Relaxed structures: Fm-3m SrS(100) on R-3m KSmS2(10-14)

2 cells of SrS(100) on 1 of KSmS2(10-14), with [011] along [1-210]; the film is strained by +2.1% and −3.4% in the plane and +0.4% along its normal. The learned potential PET-MAD placed the film on the substrate, for up to three pairs of terminations. DFT then relaxed up to 6 Å on each side of the interface, with the rest of the substrate held and the rest of the film rigid, and the same atoms of each slab alone.

The interface (7 K, 26 S, 7 Sm and 12 Sr atoms), relaxed in r2SCAN+rVV10:
52
Lattice="4.1143 0 0 0 8.6984 0 0 0 50.4" pbc="T T F"
K 0.004 5.795 7.308
S 2.059 8.332 7.285
S 2.057 3.274 7.631
Sm 0 1.358 7.657
S 4.114 1.486 10.289
Sm 2.057 3.388 10.372
K 2.057 7.685 10.362
S 4.113 5.24 10.553
S 2.057 3.343 13.135
K 0 0.914 13.301
Sm 0 5.263 13.301
S 2.057 7.184 13.467
S 0 5.289 16.12
K 2.057 2.86 16.286
Sm 2.057 7.209 16.286
S 0 0.431 16.451
S 2.057 7.235 19.105
Sm 0 0.457 19.27
K 0 4.806 19.27
S 2.057 2.377 19.436
S 0.001 0.44 22.065
K 2.061 6.688 22.198
Sm 2.058 2.355 22.254
S 0.002 4.25 22.405
S 2.059 2.364 25.106
K 0.002 8.602 25.128
Sm 0.001 4.339 25.218
S 2.058 6.19 25.262
Sr 2.058 2.023 28.138
S 0.001 4.223 28.085
Sr 2.058 6.459 28.182
S 0.001 8.598 28.233
S 2.058 2.067 31.159
Sr 0.001 4.223 31.161
S 2.058 6.387 31.176
Sr 0.001 8.582 31.18
Sr 2.058 2.053 34.178
S 0 4.227 34.178
Sr 2.058 6.402 34.178
S 0 8.576 34.178
S 2.058 2.053 37.203
Sr 0 4.227 37.203
S 2.058 6.402 37.203
Sr 0 8.576 37.203
Sr 2.063 2.056 40.228
S 0.005 4.232 40.211
Sr 2.063 6.405 40.228
S 0.005 8.581 40.211
S 2.063 2.056 43.22
Sr 0.006 4.229 43.174
S 2.063 6.405 43.22
Sr 0.006 8.579 43.174

The strained slab of Fm-3m SrS(100) alone (12 S and 12 Sr atoms), relaxed in r2SCAN+rVV10:
24
Lattice="4.1143 0 0 0 8.6984 0 0 0 28.8" pbc="T T F"
Sr 2.056 2.032 6.917
S 4.112 4.208 6.868
Sr 2.056 6.381 6.917
S 4.112 8.557 6.868
S 2.051 2.034 9.883
Sr 4.109 4.207 9.863
S 2.051 6.383 9.883
Sr 4.108 8.556 9.863
Sr 2.053 2.032 12.89
S 4.11 4.206 12.89
Sr 2.053 6.381 12.89
S 4.11 8.555 12.89
S 2.053 2.032 15.915
Sr 4.11 4.206 15.915
S 2.053 6.381 15.915
Sr 4.11 8.555 15.915
Sr 2.058 2.035 18.94
S 0 4.211 18.924
Sr 2.058 6.385 18.94
S 0 8.56 18.924
S 2.059 2.035 21.932
Sr 0.002 4.209 21.887
S 2.059 6.384 21.932
Sr 0.002 8.558 21.887
